Relaxed structures: Pmn21 AgCd2GaS4(100) on P42/mnm MgSb2O6(001)

1 cell of AgCd2GaS4(100) on 2 of MgSb2O6(001), with [010] along [110]; the film is strained by −0.5% and −4.7% in the plane and +3.3% along its normal. The learned potential PET-MAD placed the film on the substrate, for up to three pairs of terminations. DFT then relaxed up to 6 Å on each side of the interface, with the rest of the substrate held and the rest of the film rigid, and the same atoms of each slab alone.

The interface (6 Ag, 12 Cd, 6 Ga, 8 Mg, 48 O, 24 S and 16 Sb atoms), relaxed in r2SCAN+rVV10:
120
Lattice="4.6503 4.6503 0 -4.6503 4.6503 0 0 0 56" pbc="T T F"
O -1.277 3.37 6.673
O -3.37 5.928 6.676
O 1.28 5.928 6.676
O -1.277 8.02 6.673
Sb 0 0 7.112
Sb 0 4.65 7.112
Mg 2.325 2.324 8.287
Mg 2.325 6.974 8.287
O 0.914 3.735 8.588
O -0.915 5.564 8.588
O 3.736 5.564 8.588
O 0.915 8.385 8.588
O -1.405 3.246 10.084
O 3.245 3.246 10.084
Sb -4.649 4.649 10.124
Sb 0.001 4.649 10.124
O -3.246 6.054 10.085
O 1.405 6.054 10.085
O -0.921 0.924 11.589
Sb -2.325 2.325 11.583
O -3.727 3.727 11.59
O 0.923 3.727 11.59
O -0.921 5.574 11.589
Sb -2.324 6.975 11.583
Mg 0 0 13.152
O 1.437 1.437 13.152
O -1.437 3.213 13.152
O 3.213 3.213 13.152
Mg 0 4.65 13.152
O 1.437 6.087 13.152
O -0.921 0.921 14.738
Sb -2.325 2.325 14.703
Sb 2.325 2.325 14.703
O -3.729 3.729 14.738
O 0.921 3.729 14.738
O -0.921 5.571 14.738
Sb 0 0 16.229
O 1.404 1.404 16.194
O -1.404 3.246 16.194
O 3.246 3.246 16.194
Sb 0 4.65 16.229
O 1.404 6.055 16.194
O -0.888 0.888 17.779
Mg -2.325 2.325 17.779
Mg 2.325 2.325 17.779
O -3.762 3.762 17.779
O 0.888 3.762 17.779
O -0.888 5.539 17.779
Sb 0.002 4.656 19.337
Sb -0.002 9.296 19.336
O 3.243 3.248 19.362
O -1.403 3.255 19.357
O -3.25 6.049 19.351
O 1.404 6.056 19.368
O -0.904 0.94 20.821
Sb -2.314 2.339 20.841
Sb 2.307 2.32 20.827
O -3.716 3.742 20.826
O 0.904 3.718 20.825
O -0.936 5.568 20.829
O 3.223 3.225 22.341
O 1.432 1.435 22.423
O -1.408 3.214 22.423
O 1.465 6.046 22.357
Mg -0.013 4.689 22.494
Mg 4.627 4.663 22.493
Sb 2.352 2.381 23.881
Sb 2.322 6.934 23.906
O 0.86 8.213 23.928
O 1.047 3.791 24.003
O 3.658 5.547 24.119
O -0.943 5.702 24.142
Cd -4.274 4.619 25.749
Cd -0.127 4.322 25.767
S 1.655 2.171 26.349
S -2.159 2.873 26.264
S 4.048 4.274 28.048
S 0.009 5.272 28.078
Ga -1.542 6.885 28.135
Ag 2.392 6.092 28.352
S 1.915 2.134 30.062
Cd 0.139 3.909 30.184
Cd -3.922 4.559 30.159
S -2.122 2.812 30.427
S 4.062 4.672 32.305
S 0.352 5.263 32.305
Ga 2.403 6.217 32.305
Ag -1.508 6.957 32.306
S -2.121 2.735 34.251
Cd 0.112 3.904 34.403
Cd -3.864 4.558 34.41
S 1.923 2.156 34.562
S 4.074 4.303 36.507
S -0.012 5.273 36.508
Ag 2.373 6.165 36.504
Ga -1.558 6.927 36.507
S 1.921 2.159 38.452
Cd 0.107 3.902 38.611
Cd -3.862 4.559 38.604
S -2.124 2.733 38.76
S 4.062 4.672 40.707
S 0.352 5.263 40.707
Ga 2.403 6.217 40.707
Ag -1.508 6.957 40.708
S -2.121 2.735 42.653
Cd 0.112 3.904 42.806
Cd -3.864 4.558 42.812
S 1.923 2.156 42.964
Ag 2.326 6.06 44.808
S 4.119 4.297 44.936
S -0.065 5.211 44.937
Ga -1.553 6.927 44.903
S 1.915 2.158 46.834
S -2.171 2.701 47.056
Cd 0.061 3.885 47.103
Cd -3.912 4.578 47.13
Ga 2.357 5.762 48.618
Ag -0.972 7.115 48.634
S 4.183 4.819 49.329
S 0.371 5.13 49.265

The strained slab of Pmn21 AgCd2GaS4(100) alone (6 Ag, 12 Cd, 6 Ga and 24 S atoms), relaxed in r2SCAN+rVV10:
48
Lattice="4.6503 4.6503 0 -4.6503 4.6503 0 0 0 38.4" pbc="T T F"
S -2.182 2.497 7.324
S 1.998 2.113 7.896
Cd -3.405 4.388 8.18
Cd -0.115 3.356 8.262
Ag 2.41 6.354 9.723
S 4.054 4.343 9.874
S 0.051 5.279 9.872
Ga -1.539 6.924 9.852
S 1.929 2.146 11.802
Cd 0.12 3.906 11.968
Cd -3.872 4.552 11.961
S -2.121 2.731 12.091
S 4.057 4.677 14.051
S 0.347 5.268 14.052
Ga 2.398 6.222 14.052
Ag -1.513 6.962 14.052
S -2.125 2.74 15.997
Cd 0.107 3.909 16.15
Cd -3.869 4.563 16.156
S 1.919 2.161 16.308
S 4.07 4.308 18.254
S -0.016 5.278 18.254
Ag 2.369 6.17 18.251
Ga -1.562 6.932 18.253
S 1.917 2.164 20.198
Cd 0.103 3.907 20.358
Cd -3.866 4.564 20.351
S -2.128 2.737 20.507
S 4.057 4.677 22.454
S 0.347 5.268 22.454
Ga 2.398 6.222 22.454
Ag -1.513 6.962 22.455
S -2.125 2.74 24.399
Cd 0.107 3.909 24.552
Cd -3.869 4.563 24.559
S 1.919 2.161 24.711
Ag 2.321 6.065 26.555
Ga -1.557 6.931 26.649
S 4.114 4.302 26.683
S -0.07 5.216 26.683
S 1.91 2.163 28.58
S -2.176 2.706 28.803
Cd 0.056 3.89 28.849
Cd -3.916 4.583 28.876
Ga 2.352 5.767 30.365
Ag -0.976 7.12 30.38
S 0.366 5.135 31.011
S 4.179 4.824 31.076

The interface (6 Ag, 12 Cd, 6 Ga, 8 Mg, 48 O, 24 S and 16 Sb atoms), relaxed in r2SCAN+rVV10:
120
Lattice="4.6503 4.6503 0 -4.6503 4.6503 0 0 0 56" pbc="T T F"
O -1.277 3.37 6.658
O -3.37 5.928 6.661
O 1.28 5.928 6.661
O -1.277 8.02 6.658
Sb 0 0 7.097
Sb 0 4.65 7.097
Mg 2.325 2.324 8.272
Mg 2.325 6.974 8.272
O 0.914 3.735 8.573
O -0.915 5.564 8.573
O 3.736 5.564 8.573
O 0.915 8.385 8.573
O -1.405 3.246 10.069
O 3.245 3.246 10.069
Sb -4.649 4.649 10.109
Sb 0.001 4.649 10.109
O -3.246 6.054 10.07
O 1.405 6.054 10.07
O -0.921 0.924 11.574
Sb -2.325 2.325 11.568
O -3.727 3.727 11.575
O 0.923 3.727 11.575
O -0.921 5.574 11.574
Sb -2.324 6.975 11.568
Mg 0 0 13.137
O 1.437 1.437 13.137
O -1.437 3.213 13.137
O 3.213 3.213 13.137
Mg 0 4.65 13.137
O 1.437 6.087 13.137
O -0.921 0.921 14.723
Sb -2.325 2.325 14.688
Sb 2.325 2.325 14.688
O -3.729 3.729 14.723
O 0.921 3.729 14.723
O -0.921 5.571 14.723
Sb 0 0 16.214
O 1.404 1.404 16.179
O -1.404 3.246 16.179
O 3.246 3.246 16.179
Sb 0 4.65 16.214
O 1.404 6.055 16.179
O -0.888 0.888 17.764
Mg -2.325 2.325 17.764
Mg 2.325 2.325 17.764
O -3.762 3.762 17.764
O 0.888 3.762 17.764
O -0.888 5.539 17.764
O 1.393 1.399 19.326
O -1.397 3.248 19.348
Sb 0.005 4.657 19.329
O -1.399 7.893 19.337
Sb -0.003 9.294 19.312
O 1.403 6.064 19.368
O -0.913 0.934 20.801
Sb -2.303 2.345 20.836
Sb 2.305 2.316 20.801
O -3.702 3.745 20.805
O 0.899 3.718 20.814
O -0.951 5.545 20.819
O -1.423 7.856 22.282
O 1.396 1.432 22.37
Mg 4.624 4.631 22.41
O 1.442 6.071 22.359
O -1.408 3.171 22.479
Mg -0.022 4.687 22.538
Sb 2.312 2.362 23.837
Sb 2.293 6.867 23.929
O 0.875 8.295 23.947
O 1.165 3.881 23.993
O 3.672 5.442 24.093
O -0.892 5.802 24.1
Ga -4.446 4.619 25.369
Ag -0.185 4.298 25.782
S 1.34 1.779 26.065
S -2.239 2.798 26.21
S -0.496 8.555 27.438
Cd -1.631 6.339 27.905
Cd 2.541 5.675 27.972
S 0.227 4.739 28.214
Ag -3.953 4.175 29.796
S 1.661 1.872 30.023
S -2.04 2.503 30.005
Ga 0.015 3.433 30.035
S 0.173 4.616 31.947
Cd 2.406 5.785 32.1
Cd -1.57 6.439 32.106
S -0.433 8.687 32.258
S -2.368 2.503 34.204
Ag 0.017 3.396 34.201
Ga -3.914 4.158 34.203
S -2.932 6.184 34.204
S -0.435 8.69 36.148
Cd 2.402 5.783 36.308
Cd -1.568 6.44 36.301
S 0.17 4.614 36.457
S 1.706 1.903 38.404
S -2.005 2.493 38.404
Ga 0.047 3.448 38.404
Ag -3.864 4.188 38.405
S 0.173 4.616 40.35
Cd 2.406 5.785 40.502
Cd -1.57 6.439 40.509
S -0.433 8.687 40.661
S -2.368 2.503 42.607
Ag 0.017 3.396 42.603
Ga -3.914 4.158 42.606
S -2.932 6.184 42.606
S -0.416 8.677 44.57
Cd 2.413 5.777 44.694
Cd -1.577 6.43 44.689
S 0.173 4.614 44.853
S 1.695 1.852 46.779
S -2.022 2.499 46.784
Ga 0.048 3.438 46.805
Ag -4.027 4.147 46.944
Cd -1.039 6.664 48.393
Cd 2.584 5.31 48.48
S 0.209 4.552 48.759
S -0.187 8.729 49.338

The strained slab of Pmn21 AgCd2GaS4(100) alone (6 Ag, 12 Cd, 6 Ga and 24 S atoms), relaxed in r2SCAN+rVV10:
48
Lattice="4.6503 4.6503 0 -4.6503 4.6503 0 0 0 38.4" pbc="T T F"
S 2.183 7.011 7.322
S -2.792 6.174 7.385
Ag -0.118 2.878 8.023
Ga -3.416 4.185 8.03
Cd 2.424 5.806 9.52
Cd -1.544 6.481 9.545
S -0.354 8.712 9.593
S 0.193 4.634 9.82
S 1.789 1.957 11.715
S -1.952 2.433 11.711
Ga 0.074 3.444 11.746
Ag -3.724 4.218 11.847
S 0.196 4.611 13.687
Cd 2.429 5.78 13.84
Cd -1.548 6.434 13.846
S -0.41 8.682 13.998
S -2.345 2.498 15.944
Ag 0.04 3.391 15.941
Ga -3.891 4.153 15.943
S -2.91 6.179 15.944
S -0.412 8.685 17.888
Cd 2.424 5.778 18.048
Cd -1.545 6.435 18.041
S 0.193 4.609 18.197
S 1.728 1.898 20.144
S -1.982 2.489 20.144
Ga 0.07 3.443 20.144
Ag -3.841 4.183 20.145
S 0.196 4.611 22.09
Cd 2.429 5.78 22.242
Cd -1.548 6.434 22.249
S -0.41 8.682 22.401
S -2.345 2.498 24.346
Ag 0.04 3.391 24.343
Ga -3.891 4.153 24.346
S -2.91 6.179 24.346
S -0.393 8.672 26.309
Cd 2.436 5.772 26.434
Cd -1.554 6.425 26.429
S 0.196 4.609 26.593
S 1.718 1.847 28.519
S -1.999 2.494 28.524
Ga 0.071 3.433 28.545
Ag -4.004 4.142 28.684
Cd -1.016 6.659 30.133
Cd 2.607 5.305 30.22
S 0.232 4.547 30.499
S -0.164 8.724 31.078
